Relaxed structures from a DFT study of the CsCl-type RuAl(110) / 3.2 O atoms per nm² / CsCl-type RuAl(110) junction

They can include metastable forms and reference structures, such as a clean host or a free molecule. Learned potentials proposed many of the starting structures, and made any amorphous part.

The stack (Al50O2Ru50), relaxed in r2SCAN under constraints:
102
Lattice="7.3069 0 0 2.4356 8.6113 0 0 0 33" pbc="T T F"
Ru 3.653 0 6.5
Al 6.089 0.861 6.5
Ru 1.218 1.722 6.5
Al 3.653 2.583 6.5
Ru 6.089 3.445 6.5
Al 1.218 4.306 6.5
Ru 3.653 5.167 6.5
Al 6.089 6.028 6.5
Ru 8.525 6.889 6.5
Al 3.653 7.75 6.5
Ru 0 0 8.609
Al 2.436 0.861 8.609
Ru 4.871 1.722 8.609
Al 7.307 2.583 8.609
Ru 2.436 3.445 8.609
Al 4.871 4.306 8.609
Ru 7.307 5.167 8.609
Al 2.436 6.028 8.609
Ru 4.871 6.889 8.609
Al 7.307 7.75 8.609
Al 6.097 0.855 10.697
Ru 1.224 1.715 10.698
Al 3.642 2.59 10.702
Ru 6.085 3.446 10.695
Al 8.512 4.311 10.71
Ru 3.641 5.169 10.706
Al 6.088 6.03 10.723
Ru 8.525 6.887 10.719
Al 3.669 7.741 10.713
Ru 6.093 8.608 10.717
Al 2.417 0.832 12.826
Ru 4.868 1.717 12.794
Al 7.304 2.541 12.765
Ru 2.405 3.443 12.822
Al 4.83 4.293 12.77
Al 2.424 6.012 12.844
Al 7.286 7.717 12.841
Ru 2.439 8.587 12.814
Ru 7.285 5.141 12.867
Ru 4.86 6.867 12.864
Al 5.978 0.711 14.759
Al 3.558 2.46 14.762
Ru 6.19 3.572 14.833
Ru 3.625 0.015 15.007
Ru 1.209 1.756 14.964
Al 1.286 4.347 14.996
Ru 3.702 5.202 14.962
Al 6.134 6.107 15.026
Ru 8.564 6.882 14.998
Al 3.65 7.754 14.978
O 6.588 1.79 16.081
O 4.394 3.407 16.064
Al 2.388 0.85 17.148
Ru 7.355 5.183 17.138
Ru 4.853 6.926 17.146
Al 7.283 7.702 17.119
Ru 2.465 3.441 17.181
Al 2.459 6.054 17.167
Ru 9.714 8.606 17.182
Ru 4.791 1.625 17.311
Al 7.423 2.737 17.382
Al 5.003 4.487 17.386
Ru 3.696 0.056 19.277
Ru 1.269 1.754 19.322
Al 1.257 4.365 19.318
Ru 3.671 5.222 19.331
Al 6.13 6.092 19.303
Ru 8.557 6.942 19.28
Al 3.685 7.796 19.3
Al 6.151 0.904 19.374
Al 3.677 2.656 19.379
Ru 6.113 3.48 19.351
Ru 0.033 0.028 21.439
Al 2.469 0.886 21.435
Ru 4.896 1.751 21.45
Al 7.339 2.607 21.443
Ru 2.45 3.483 21.447
Al 4.884 4.342 21.447
Ru 7.323 5.201 21.428
Al 2.441 6.068 21.432
Ru 4.891 6.922 21.426
Al 7.329 7.778 21.421
Ru 3.674 0.031 23.535
Al 6.11 0.892 23.535
Ru 1.238 1.753 23.535
Al 3.674 2.614 23.535
Ru 6.11 3.475 23.535
Al 1.238 4.336 23.535
Ru 3.674 5.197 23.535
Al 6.11 6.059 23.535
Ru 8.545 6.92 23.535
Al 3.674 7.781 23.535
Ru 0.021 0.031 25.644
Al 2.456 0.892 25.644
Ru 4.892 1.753 25.644
Al 7.328 2.614 25.644
Ru 2.456 3.475 25.644
Al 4.892 4.336 25.644
Ru 7.328 5.197 25.644
Al 2.456 6.059 25.644
Ru 4.892 6.92 25.644
Al 7.328 7.781 25.644

The stack (Al50O2Ru50), relaxed in r2SCAN under constraints:
102
Lattice="7.3069 0 0 2.4356 8.6113 0 0 0 33" pbc="T T F"
Ru 3.653 0 6.5
Al 6.089 0.861 6.5
Ru 1.218 1.722 6.5
Al 3.653 2.583 6.5
Ru 6.089 3.445 6.5
Al 1.218 4.306 6.5
Ru 3.653 5.167 6.5
Al 6.089 6.028 6.5
Ru 8.525 6.889 6.5
Al 3.653 7.75 6.5
Ru 0 0 8.609
Al 2.436 0.861 8.609
Ru 4.871 1.722 8.609
Al 7.307 2.583 8.609
Ru 2.436 3.445 8.609
Al 4.871 4.306 8.609
Ru 7.307 5.167 8.609
Al 2.436 6.028 8.609
Ru 4.871 6.889 8.609
Al 7.307 7.75 8.609
Ru 3.645 0.013 10.702
Al 6.086 0.867 10.71
Ru 1.215 1.718 10.712
Al 3.667 2.583 10.698
Ru 6.11 3.461 10.726
Al 1.232 4.299 10.703
Ru 3.659 5.16 10.695
Al 6.083 6.039 10.698
Ru 8.515 6.879 10.718
Al 3.643 7.751 10.696
Al 2.421 0.853 12.825
Ru 4.87 1.745 12.833
Al 7.315 2.548 12.843
Ru 2.435 3.413 12.81
Al 4.854 4.309 12.824
Ru 7.32 5.179 12.79
Al 2.483 5.982 12.79
Ru 4.865 6.89 12.796
Al 7.257 7.799 12.792
Ru 9.72 8.579 12.836
Ru 8.599 6.998 14.807
Ru 3.648 0.018 14.946
Al 3.687 7.739 14.945
Al 6.056 0.913 14.953
Ru 1.2 1.662 14.98
Al 3.658 2.56 14.965
Ru 6.066 3.427 15.008
Al 1.433 4.086 14.966
Ru 3.642 5.146 14.953
O 7.355 5.218 15.029
Al 5.858 6.193 14.955
O 8.435 6.775 17.047
Al 2.39 0.822 17.115
Ru 4.848 1.721 17.099
Al 7.299 2.468 17.127
Ru 2.4 3.365 17.134
Al 4.797 4.254 17.134
Al 2.626 5.801 17.125
Ru 4.842 6.848 17.127
Al 7.051 7.907 17.115
Ru 9.725 8.567 17.071
Ru 7.192 4.996 17.272
Al 6.04 0.834 19.237
Ru 1.178 1.637 19.247
Ru 6.071 3.414 19.244
Al 3.627 2.529 19.254
Al 1.226 4.195 19.288
Ru 3.619 5.103 19.284
Al 6.001 6.012 19.289
Ru 8.471 6.814 19.289
Al 3.629 7.685 19.256
Ru 6.049 8.58 19.27
Al 2.381 0.799 21.381
Ru 4.833 1.664 21.368
Al 7.269 2.515 21.369
Ru 2.403 3.369 21.378
Al 4.84 4.242 21.383
Ru 7.275 5.114 21.361
Al 2.4 5.955 21.381
Ru 4.824 6.833 21.385
Al 7.252 7.694 21.376
Ru 9.681 8.532 21.354
Al 6.048 0.799 23.47
Ru 1.177 1.66 23.47
Al 3.613 2.521 23.47
Ru 6.048 3.382 23.47
Al 8.484 4.243 23.47
Ru 3.613 5.105 23.47
Al 6.048 5.966 23.47
Ru 8.484 6.827 23.47
Al 3.613 7.688 23.47
Ru 6.048 8.549 23.47
Al 2.395 0.799 25.58
Ru 4.831 1.66 25.58
Al 7.266 2.521 25.58
Ru 2.395 3.382 25.58
Al 4.831 4.243 25.58
Ru 7.266 5.105 25.58
Al 2.395 5.966 25.58
Ru 4.831 6.827 25.58
Al 7.266 7.688 25.58
Ru 9.702 8.549 25.58

The stack (Al49O2Ru49), relaxed in r2SCAN under constraints:
100
Lattice="7.3069 0 0 2.4356 8.6113 0 0 0 33" pbc="T T F"
Ru 3.653 0 6.5
Al 6.089 0.861 6.5
Ru 1.218 1.722 6.5
Al 3.653 2.583 6.5
Ru 6.089 3.445 6.5
Al 1.218 4.306 6.5
Ru 3.653 5.167 6.5
Al 6.089 6.028 6.5
Ru 8.525 6.889 6.5
Al 3.653 7.75 6.5
Ru 0 0 8.609
Al 2.436 0.861 8.609
Ru 4.871 1.722 8.609
Al 7.307 2.583 8.609
Ru 2.436 3.445 8.609
Al 4.871 4.306 8.609
Ru 7.307 5.167 8.609
Al 2.436 6.028 8.609
Ru 4.871 6.889 8.609
Al 7.307 7.75 8.609
Al 6.086 0.861 10.717
Ru 1.217 1.723 10.694
Al 3.648 2.586 10.715
Ru 6.085 3.442 10.704
Al 1.219 4.307 10.713
Ru 3.661 5.161 10.706
Al 6.097 6.021 10.719
Ru 8.521 6.888 10.703
Al 3.654 7.747 10.703
Ru 6.09 8.61 10.705
Al 2.421 0.867 12.796
Ru 4.865 1.731 12.833
Al 7.31 2.56 12.783
Ru 2.437 3.445 12.842
Al 4.872 4.298 12.83
Ru 7.297 5.138 12.841
Al 2.44 6.019 12.794
Ru 4.86 6.881 12.807
Al 7.293 7.739 12.81
Ru 2.444 8.598 12.824
Al 5.971 0.705 14.806
Ru 3.572 0.027 14.941
Ru 1.249 1.775 14.94
Ru 3.695 5.183 14.944
Al 6.094 6.035 14.938
Ru 8.549 6.848 14.921
Al 3.629 7.746 14.938
Al 3.701 2.612 14.97
Ru 6.138 3.465 14.969
Al 1.274 4.331 14.966
O 6.738 1.686 16.051
Al 7.273 7.728 16.873
Al 2.46 0.912 17.094
Ru 2.513 3.49 17.097
Ru 7.371 5.237 17.094
Al 2.485 6.086 17.064
Ru 4.905 6.89 17.077
Ru 4.876 4.262 17.152
Al 7.378 2.744 17.299
O 5.566 0.099 18.137
Ru 3.712 0.077 19.241
Al 3.769 2.708 19.232
Al 1.289 4.406 19.243
Al 6.122 6.123 19.212
Al 3.728 7.851 19.232
Ru 1.367 1.823 19.251
Ru 6.155 3.589 19.268
Ru 3.677 5.295 19.251
Ru 8.579 6.959 19.258
Al 6.296 1.099 19.392
Ru 7.391 5.307 21.348
Ru 0.106 0.118 21.367
Al 2.545 0.973 21.396
Ru 4.962 1.864 21.351
Al 7.423 2.714 21.407
Ru 2.538 3.572 21.37
Al 4.948 4.443 21.389
Al 2.52 6.162 21.403
Ru 4.966 7.009 21.351
Al 7.407 7.898 21.404
Ru 3.744 0.12 23.475
Al 6.18 0.982 23.475
Ru 1.309 1.843 23.475
Al 3.744 2.704 23.475
Ru 6.18 3.565 23.475
Al 1.309 4.426 23.475
Ru 3.744 5.287 23.475
Al 6.18 6.148 23.475
Ru 8.615 7.01 23.475
Al 3.744 7.871 23.475
Ru 0.091 0.12 25.584
Al 2.526 0.982 25.584
Ru 4.962 1.843 25.584
Al 7.398 2.704 25.584
Ru 2.526 3.565 25.584
Al 4.962 4.426 25.584
Ru 7.398 5.287 25.584
Al 2.526 6.148 25.584
Ru 4.962 7.01 25.584
Al 7.398 7.871 25.584

The stack (Al50O2Ru50), relaxed in r2SCAN under constraints:
102
Lattice="7.3069 0 0 2.4356 8.6113 0 0 0 33" pbc="T T F"
Ru 3.653 0 6.5
Al 6.089 0.861 6.5
Ru 1.218 1.722 6.5
Al 3.653 2.583 6.5
Ru 6.089 3.445 6.5
Al 1.218 4.306 6.5
Ru 3.653 5.167 6.5
Al 6.089 6.028 6.5
Ru 8.525 6.889 6.5
Al 3.653 7.75 6.5
Ru 0 0 8.609
Al 2.436 0.861 8.609
Ru 4.871 1.722 8.609
Al 7.307 2.583 8.609
Ru 2.436 3.445 8.609
Al 4.871 4.306 8.609
Ru 7.307 5.167 8.609
Al 2.436 6.028 8.609
Ru 4.871 6.889 8.609
Al 7.307 7.75 8.609
Ru 3.653 0 10.711
Al 6.092 0.859 10.7
Ru 1.213 1.721 10.713
Al 3.638 2.594 10.705
Ru 6.092 3.443 10.705
Al 1.222 4.303 10.715
Ru 3.648 5.168 10.708
Al 6.105 6.017 10.685
Ru 8.527 6.889 10.71
Al 3.649 7.753 10.701
Ru 7.302 -0.001 12.82
Al 2.429 0.864 12.836
Ru 4.857 1.732 12.784
Al 7.291 2.586 12.84
Ru 2.423 3.443 12.849
Al 4.868 4.297 12.808
Ru 7.312 5.176 12.824
Al 2.435 6.026 12.839
Ru 4.897 6.859 12.763
Al 7.31 7.749 12.83
Al 3.756 7.69 14.745
Al 6.005 0.871 14.797
Al 3.657 2.569 14.91
Al 8.493 4.304 14.939
Al 6.069 6.064 14.931
Ru 3.666 0.003 14.952
Ru 1.227 1.737 14.981
Ru 6.051 3.539 14.957
Ru 3.626 5.151 14.98
Ru 8.549 6.894 15.054
O 6.89 1.17 16.416
Al 2.517 8.152 16.927
Al 2.566 0.805 17.129
Ru 4.827 1.777 17.083
Ru 2.413 3.329 17.111
Al 4.823 4.306 17.125
Ru 7.234 5.201 17.111
Ru 4.737 6.901 17.076
Al 7.126 7.716 17.106
Al 7.287 2.752 17.238
Ru 2.349 5.708 17.155
O 7.281 0.055 18.638
Ru 1.231 1.756 19.331
Al 3.632 2.562 19.298
Ru 6.035 3.492 19.275
Al 8.481 4.305 19.318
Ru 3.635 5.155 19.288
Al 6.066 6.044 19.279
Ru 8.491 6.868 19.283
Ru 6.087 8.594 19.281
Al 5.915 1.009 19.38
Al 3.777 7.663 19.384
Al 2.422 0.849 21.435
Al 7.268 2.606 21.432
Ru 2.418 3.445 21.404
Ru 7.287 5.192 21.401
Al 2.417 6.019 21.433
Ru 4.85 6.87 21.445
Al 7.267 7.767 21.443
Ru 7.279 0.003 21.479
Ru 4.837 1.732 21.454
Al 4.861 4.296 21.458
Ru 3.631 0.005 23.534
Al 6.067 0.866 23.534
Ru 1.195 1.727 23.534
Al 3.631 2.588 23.534
Ru 6.067 3.449 23.534
Al 8.502 4.31 23.534
Ru 3.631 5.171 23.534
Al 6.067 6.033 23.534
Ru 8.502 6.894 23.534
Al 3.631 7.755 23.534
Ru 7.284 0.005 25.643
Al 2.413 0.866 25.643
Ru 4.849 1.727 25.643
Al 7.284 2.588 25.643
Ru 2.413 3.449 25.643
Al 4.849 4.31 25.643
Ru 7.284 5.171 25.643
Al 2.413 6.033 25.643
Ru 4.849 6.894 25.643
Al 7.284 7.755 25.643

The stack (Al50O2Ru50), relaxed in r2SCAN under constraints:
102
Lattice="7.3069 0 0 2.4356 8.6113 0 0 0 33" pbc="T T F"
Ru 3.653 0 6.5
Al 6.089 0.861 6.5
Ru 1.218 1.722 6.5
Al 3.653 2.583 6.5
Ru 6.089 3.445 6.5
Al 1.218 4.306 6.5
Ru 3.653 5.167 6.5
Al 6.089 6.028 6.5
Ru 8.525 6.889 6.5
Al 3.653 7.75 6.5
Ru 0 0 8.609
Al 2.436 0.861 8.609
Ru 4.871 1.722 8.609
Al 7.307 2.583 8.609
Ru 2.436 3.445 8.609
Al 4.871 4.306 8.609
Ru 7.307 5.167 8.609
Al 2.436 6.028 8.609
Ru 4.871 6.889 8.609
Al 7.307 7.75 8.609
Ru 3.653 0 10.701
Al 6.1 0.851 10.699
Ru 1.218 1.722 10.703
Al 3.652 2.583 10.704
Ru 6.088 3.44 10.704
Al 8.517 4.311 10.698
Ru 3.651 5.167 10.712
Al 6.081 6.029 10.715
Ru 8.525 6.889 10.711
Al 3.654 7.745 10.714
Ru 0.012 0.013 12.832
Al 2.445 0.881 12.804
Ru 4.887 1.707 12.794
Al 7.314 2.59 12.825
Ru 2.423 3.458 12.799
Al 4.894 4.322 12.809
Ru 7.31 5.171 12.815
Al 2.435 6.042 12.834
Ru 4.881 6.906 12.846
Al 7.311 7.756 12.81
Al 3.77 2.724 14.728
Al 6.087 0.852 14.926
Al 8.51 4.313 14.914
Ru 3.655 5.165 14.942
Ru 8.475 6.905 14.939
Al 3.603 7.716 14.949
Ru 6.078 8.549 14.95
Ru 1.174 1.707 14.961
Ru 6.121 3.416 14.962
Al 6.077 5.986 14.962
O 3.043 1.686 16.032
Al 2.297 5.868 16.865
Ru 7.242 0.029 17.106
Ru 4.912 1.677 17.13
Ru 2.416 3.438 17.137
Al 4.873 4.267 17.064
Ru 7.272 5.147 17.114
Ru 4.875 6.855 17.088
Al 7.262 7.686 17.117
Al 7.284 2.585 17.152
Al 2.33 0.715 17.388
O 3.009 6.858 18.21
Al 8.468 4.275 19.245
Al 6.088 0.886 19.312
Ru 1.19 1.736 19.304
Al 3.631 2.539 19.291
Ru 6.032 3.435 19.253
Ru 3.64 5.103 19.275
Al 6.084 5.999 19.278
Ru 8.479 6.878 19.297
Ru 6.134 8.57 19.297
Al 3.755 7.878 19.523
Ru 7.292 0.018 21.437
Al 2.447 0.882 21.432
Ru 4.868 1.722 21.419
Al 7.291 2.606 21.413
Ru 2.436 3.463 21.387
Al 4.883 4.303 21.415
Ru 7.319 5.177 21.387
Al 2.449 6.041 21.439
Ru 4.886 6.87 21.434
Al 7.313 7.751 21.436
Al 6.086 0.86 23.517
Ru 1.215 1.721 23.517
Al 3.651 2.582 23.517
Ru 6.086 3.444 23.517
Al 8.522 4.305 23.517
Ru 3.651 5.166 23.517
Al 6.086 6.027 23.517
Ru 8.522 6.888 23.517
Al 3.651 7.749 23.517
Ru 6.086 8.61 23.517
Al 2.433 0.86 25.626
Ru 4.868 1.721 25.626
Al 7.304 2.582 25.626
Ru 2.433 3.444 25.626
Al 4.868 4.305 25.626
Ru 7.304 5.166 25.626
Al 2.433 6.027 25.626
Ru 4.868 6.888 25.626
Al 7.304 7.749 25.626
Ru 9.74 8.61 25.626

The stack (Al50O2Ru50), relaxed in r2SCAN under constraints:
102
Lattice="7.3069 0 0 2.4356 8.6113 0 0 0 33" pbc="T T F"
Ru 3.653 0 6.5
Al 6.089 0.861 6.5
Ru 1.218 1.722 6.5
Al 3.653 2.583 6.5
Ru 6.089 3.445 6.5
Al 1.218 4.306 6.5
Ru 3.653 5.167 6.5
Al 6.089 6.028 6.5
Ru 8.525 6.889 6.5
Al 3.653 7.75 6.5
Ru 0 0 8.609
Al 2.436 0.861 8.609
Ru 4.871 1.722 8.609
Al 7.307 2.583 8.609
Ru 2.436 3.445 8.609
Al 4.871 4.306 8.609
Ru 7.307 5.167 8.609
Al 2.436 6.028 8.609
Ru 4.871 6.889 8.609
Al 7.307 7.75 8.609
Al 6.09 0.862 10.709
Ru 1.216 1.723 10.695
Al 3.646 2.584 10.708
Ru 6.076 3.445 10.699
Al 8.514 4.314 10.704
Ru 3.653 5.166 10.714
Al 6.094 6.024 10.723
Ru 8.532 6.892 10.709
Al 3.667 7.746 10.703
Ru 6.098 8.606 10.7
Al 2.442 0.863 12.791
Ru 4.853 1.713 12.822
Al 7.276 2.59 12.776
Ru 2.411 3.458 12.809
Al 4.869 4.311 12.837
Ru 7.306 5.157 12.845
Al 2.438 6.024 12.846
Ru 4.876 6.892 12.83
Al 7.322 7.721 12.811
Ru 2.465 8.607 12.806
Al 6.066 0.754 14.775
Ru 1.26 1.759 14.88
Al 3.632 2.626 14.855
Ru 6.137 3.457 14.924
Al 3.641 7.716 14.932
Ru 3.615 0.002 14.967
Al 1.243 4.328 14.979
Ru 3.656 5.159 14.989
Al 6.08 5.997 14.952
Ru 8.532 6.896 14.997
O 6.161 1.754 16.299
Al 7.147 7.521 16.947
Ru 2.348 0.866 16.971
Ru 2.542 3.376 17.132
Al 4.884 4.416 17.122
Ru 7.312 5.106 17.13
Al 2.407 5.95 17.126
Ru 4.807 6.879 17.153
Ru 2.583 8.461 17.188
Al 7.443 2.642 17.264
Al 4.696 1.757 17.351
O 5.412 0.146 18.078
Ru 5.977 3.387 19.23
Ru 1.214 1.675 19.304
Al 8.478 4.288 19.303
Ru 3.595 5.15 19.285
Al 6.032 5.979 19.268
Ru 8.476 6.862 19.299
Ru 5.99 8.597 19.303
Al 3.63 7.7 19.368
Al 3.544 2.626 19.491
Al 6.174 0.938 19.557
Al 7.252 2.597 21.447
Al 4.826 4.301 21.436
Ru 7.271 5.163 21.415
Al 2.4 6.018 21.427
Ru 4.849 6.878 21.433
Al 2.401 0.846 21.458
Ru 4.818 1.71 21.469
Ru 2.36 3.448 21.476
Al 7.281 7.74 21.462
Ru 9.724 8.592 21.481
Al 6.047 0.848 23.551
Ru 1.176 1.709 23.551
Al 3.611 2.571 23.551
Ru 6.047 3.432 23.551
Al 8.483 4.293 23.551
Ru 3.611 5.154 23.551
Al 6.047 6.015 23.551
Ru 8.483 6.876 23.551
Al 3.611 7.737 23.551
Ru 6.047 8.598 23.551
Al 2.394 0.848 25.66
Ru 4.829 1.709 25.66
Al 7.265 2.571 25.66
Ru 2.394 3.432 25.66
Al 4.829 4.293 25.66
Ru 7.265 5.154 25.66
Al 2.394 6.015 25.66
Ru 4.829 6.876 25.66
Al 7.265 7.737 25.66
Ru 9.7 8.598 25.66

The stack (Al50O2Ru50), relaxed in r2SCAN under constraints:
102
Lattice="7.3069 0 0 2.4356 8.6113 0 0 0 33" pbc="T T F"
Ru 3.653 0 6.5
Al 6.089 0.861 6.5
Ru 1.218 1.722 6.5
Al 3.653 2.583 6.5
Ru 6.089 3.445 6.5
Al 1.218 4.306 6.5
Ru 3.653 5.167 6.5
Al 6.089 6.028 6.5
Ru 8.525 6.889 6.5
Al 3.653 7.75 6.5
Ru 0 0 8.609
Al 2.436 0.861 8.609
Ru 4.871 1.722 8.609
Al 7.307 2.583 8.609
Ru 2.436 3.445 8.609
Al 4.871 4.306 8.609
Ru 7.307 5.167 8.609
Al 2.436 6.028 8.609
Ru 4.871 6.889 8.609
Al 7.307 7.75 8.609
Al 6.088 0.876 10.692
Ru 1.218 1.722 10.735
Al 3.654 2.569 10.692
Ru 6.083 3.453 10.706
Al 8.51 4.316 10.698
Ru 3.644 5.146 10.724
Al 6.089 6.028 10.688
Ru 8.534 6.91 10.724
Al 3.668 7.74 10.698
Ru 6.095 8.603 10.706
Ru 0.013 0.016 12.777
Al 2.492 0.805 12.824
Ru 4.871 1.722 12.812
Al 7.251 2.64 12.824
Ru 2.423 3.429 12.777
Al 4.896 4.293 12.827
Ru 7.304 5.197 12.818
Al 2.436 6.028 12.822
Ru 4.875 6.86 12.818
Al 7.283 7.764 12.827
O 0.064 0.012 14.95
Al 5.901 1.018 14.984
Ru 1.218 1.723 15.015
Al 3.842 2.427 14.983
O 2.372 3.433 14.95
Ru 6.071 3.464 14.987
Al 8.259 4.503 14.977
Ru 3.666 5.159 14.989
Al 6.089 6.028 14.976
Ru 8.512 6.897 14.989
Al 3.919 7.553 14.977
Ru 6.108 8.592 14.987
Al 4.889 4.294 17.148
Ru 7.303 5.196 17.133
Ru 4.876 6.861 17.133
Al 7.289 7.763 17.148
Ru 0.017 0.02 17.159
Al 2.49 0.809 17.157
Ru 4.871 1.723 17.152
Al 7.253 2.637 17.157
Ru 2.419 3.426 17.159
Al 2.436 6.028 17.151
Ru 1.218 1.723 19.236
Al 8.515 4.31 19.245
Ru 3.645 5.151 19.247
Ru 8.533 6.906 19.247
Al 3.664 7.747 19.246
Al 6.098 0.869 19.257
Al 3.645 2.576 19.257
Ru 6.079 3.453 19.268
Al 6.089 6.028 19.261
Ru 6.099 8.603 19.268
Ru 0.004 0.002 21.364
Al 2.431 0.864 21.357
Ru 4.872 1.723 21.367
Al 7.312 2.581 21.357
Ru 2.432 3.444 21.364
Al 4.867 4.31 21.368
Ru 7.312 5.17 21.363
Al 2.436 6.028 21.357
Ru 4.867 6.887 21.363
Al 7.311 7.747 21.368
Ru 3.654 0 23.459
Al 6.089 0.862 23.459
Ru 1.218 1.723 23.459
Al 3.654 2.584 23.459
Ru 6.089 3.445 23.459
Al 1.218 4.306 23.459
Ru 3.654 5.167 23.459
Al 6.089 6.028 23.459
Ru 8.525 6.889 23.459
Al 3.654 7.751 23.459
Ru 0 0 25.568
Al 2.436 0.862 25.568
Ru 4.871 1.723 25.568
Al 7.307 2.584 25.568
Ru 2.436 3.445 25.568
Al 4.871 4.306 25.568
Ru 7.307 5.167 25.568
Al 2.436 6.028 25.568
Ru 4.871 6.889 25.568
Al 7.307 7.751 25.568

The stack (Al50O2Ru50), relaxed in r2SCAN under constraints:
102
Lattice="7.3069 0 0 2.4356 8.6113 0 0 0 33" pbc="T T F"
Ru 3.653 0 6.5
Al 6.089 0.861 6.5
Ru 1.218 1.722 6.5
Al 3.653 2.583 6.5
Ru 6.089 3.445 6.5
Al 1.218 4.306 6.5
Ru 3.653 5.167 6.5
Al 6.089 6.028 6.5
Ru 8.525 6.889 6.5
Al 3.653 7.75 6.5
Ru 0 0 8.609
Al 2.436 0.861 8.609
Ru 4.871 1.722 8.609
Al 7.307 2.583 8.609
Ru 2.436 3.445 8.609
Al 4.871 4.306 8.609
Ru 7.307 5.167 8.609
Al 2.436 6.028 8.609
Ru 4.871 6.889 8.609
Al 7.307 7.75 8.609
Al 6.089 0.861 10.684
Ru 1.215 1.725 10.702
Al 3.647 2.589 10.711
Ru 6.085 3.442 10.712
Al 8.52 4.311 10.702
Ru 3.653 5.167 10.719
Al 6.094 6.023 10.702
Ru 8.529 6.892 10.712
Al 3.66 7.745 10.711
Ru 6.092 8.609 10.702
Ru 7.302 0.029 12.799
Al 2.436 0.861 12.793
Ru 4.876 1.694 12.799
Al 7.29 2.595 12.826
Ru 2.401 3.446 12.826
Al 4.885 4.319 12.826
Ru 7.307 5.167 12.828
Al 2.422 6.015 12.826
Ru 4.906 6.888 12.826
Al 7.324 7.739 12.826
Al 3.8 2.751 14.721
Al 3.507 7.583 14.721
Al 6.089 0.861 14.906
Ru 1.173 1.767 14.948
Ru 6.134 8.567 14.948
Ru 6.14 3.425 14.995
Al 8.532 4.356 14.963
Ru 3.654 5.167 15
Al 6.082 5.978 14.963
Ru 8.474 6.909 14.995
O 3.153 1.814 16.096
O 4.153 8.519 16.098
Al 4.912 4.311 17.108
Ru 7.307 5.167 17.14
Al 2.395 6.022 17.108
Ru 7.219 0.033 17.174
Ru 4.958 1.689 17.174
Al 7.313 2.638 17.191
Ru 2.439 3.495 17.172
Ru 4.868 6.839 17.172
Al 7.3 7.695 17.191
Al 2.436 0.861 17.497
Ru 3.653 5.167 19.234
Ru 1.192 1.748 19.335
Al 3.651 2.582 19.342
Ru 6.069 3.434 19.281
Al 8.505 4.319 19.297
Al 6.109 6.014 19.297
Ru 8.545 6.9 19.281
Al 3.656 7.751 19.342
Ru 6.115 8.585 19.335
Al 6.089 0.861 19.35
Ru 0.005 0.001 21.431
Al 2.435 0.861 21.421
Ru 4.866 1.721 21.43
Al 7.288 2.598 21.429
Ru 2.431 3.449 21.417
Al 4.863 4.312 21.4
Ru 7.307 5.167 21.409
Al 2.444 6.022 21.4
Ru 4.876 6.884 21.417
Al 7.325 7.736 21.429
Ru 3.653 0 23.515
Al 6.089 0.861 23.515
Ru 1.218 1.722 23.515
Al 3.653 2.583 23.515
Ru 6.089 3.445 23.515
Al 1.218 4.306 23.515
Ru 3.653 5.167 23.515
Al 6.089 6.028 23.515
Ru 8.525 6.889 23.515
Al 3.653 7.75 23.515
Ru 0 0 25.624
Al 2.436 0.861 25.624
Ru 4.871 1.722 25.624
Al 7.307 2.583 25.624
Ru 2.436 3.445 25.624
Al 4.871 4.306 25.624
Ru 7.307 5.167 25.624
Al 2.436 6.028 25.624
Ru 4.871 6.889 25.624
Al 7.307 7.75 25.624

The stack (Al50O2Ru50), relaxed in r2SCAN under constraints:
102
Lattice="7.3069 0 0 2.4356 8.6113 0 0 0 33" pbc="T T F"
Ru 3.653 0 6.5
Al 6.089 0.861 6.5
Ru 1.218 1.722 6.5
Al 3.653 2.583 6.5
Ru 6.089 3.445 6.5
Al 1.218 4.306 6.5
Ru 3.653 5.167 6.5
Al 6.089 6.028 6.5
Ru 8.525 6.889 6.5
Al 3.653 7.75 6.5
Ru 0 0 8.609
Al 2.436 0.861 8.609
Ru 4.871 1.722 8.609
Al 7.307 2.583 8.609
Ru 2.436 3.445 8.609
Al 4.871 4.306 8.609
Ru 7.307 5.167 8.609
Al 2.436 6.028 8.609
Ru 4.871 6.889 8.609
Al 7.307 7.75 8.609
Ru 3.651 0.003 10.717
Al 6.089 0.861 10.729
Ru 1.221 1.72 10.717
Al 3.665 2.573 10.706
Ru 6.096 3.444 10.699
Al 1.231 4.295 10.698
Ru 3.654 5.167 10.692
Al 6.076 6.039 10.698
Ru 8.518 6.889 10.699
Al 3.642 7.761 10.707
Al 7.306 2.554 12.81
Ru 2.465 3.437 12.816
Al 4.879 4.316 12.781
Ru 7.307 5.167 12.777
Al 2.428 6.018 12.781
Ru 4.842 6.897 12.817
Al 7.308 7.78 12.81
Al 2.436 0.861 12.858
Ru 4.879 1.74 12.859
Ru 9.735 8.593 12.859
Al 8.418 4.155 14.721
Al 6.196 6.179 14.721
Ru 3.654 5.167 14.911
Al 6.089 0.861 15.004
Ru 1.195 1.724 14.991
Al 3.614 2.524 14.976
Ru 6.053 3.419 14.957
Ru 8.561 6.915 14.957
Al 3.693 7.81 14.976
Ru 6.112 8.61 14.992
O 1.827 5.167 16.062
O 5.48 5.167 16.062
Al 2.436 0.861 17.12
Ru 4.849 1.724 17.132
Al 7.267 2.524 17.147
Al 7.347 7.81 17.147
Ru 2.458 8.61 17.132
Ru 2.399 3.419 17.166
Ru 7.307 5.167 17.213
Ru 4.908 6.915 17.166
Al 4.765 4.155 17.403
Al 2.542 6.179 17.403
Al 6.089 0.861 19.265
Ru 1.226 1.74 19.264
Al 3.652 2.554 19.314
Ru 6.119 3.437 19.307
Al 1.226 4.316 19.342
Ru 3.654 5.167 19.346
Al 6.081 6.018 19.342
Ru 8.495 6.897 19.307
Al 3.655 7.78 19.314
Ru 6.081 8.594 19.264
Ru 7.304 0.003 21.406
Al 2.436 0.861 21.394
Ru 4.874 1.72 21.406
Al 7.318 2.573 21.417
Ru 2.442 3.444 21.424
Al 4.884 4.295 21.426
Ru 7.307 5.167 21.431
Al 2.423 6.039 21.426
Ru 4.865 6.889 21.424
Al 7.296 7.761 21.417
Ru 3.654 0 23.514
Al 6.089 0.861 23.514
Ru 1.218 1.723 23.514
Al 3.654 2.584 23.514
Ru 6.089 3.445 23.514
Al 1.218 4.306 23.514
Ru 3.654 5.167 23.514
Al 6.089 6.028 23.514
Ru 8.525 6.889 23.514
Al 3.654 7.75 23.514
Ru 0 0 25.623
Al 2.436 0.861 25.623
Ru 4.871 1.723 25.623
Al 7.307 2.584 25.623
Ru 2.436 3.445 25.623
Al 4.871 4.306 25.623
Ru 7.307 5.167 25.623
Al 2.436 6.028 25.623
Ru 4.871 6.889 25.623
Al 7.307 7.75 25.623
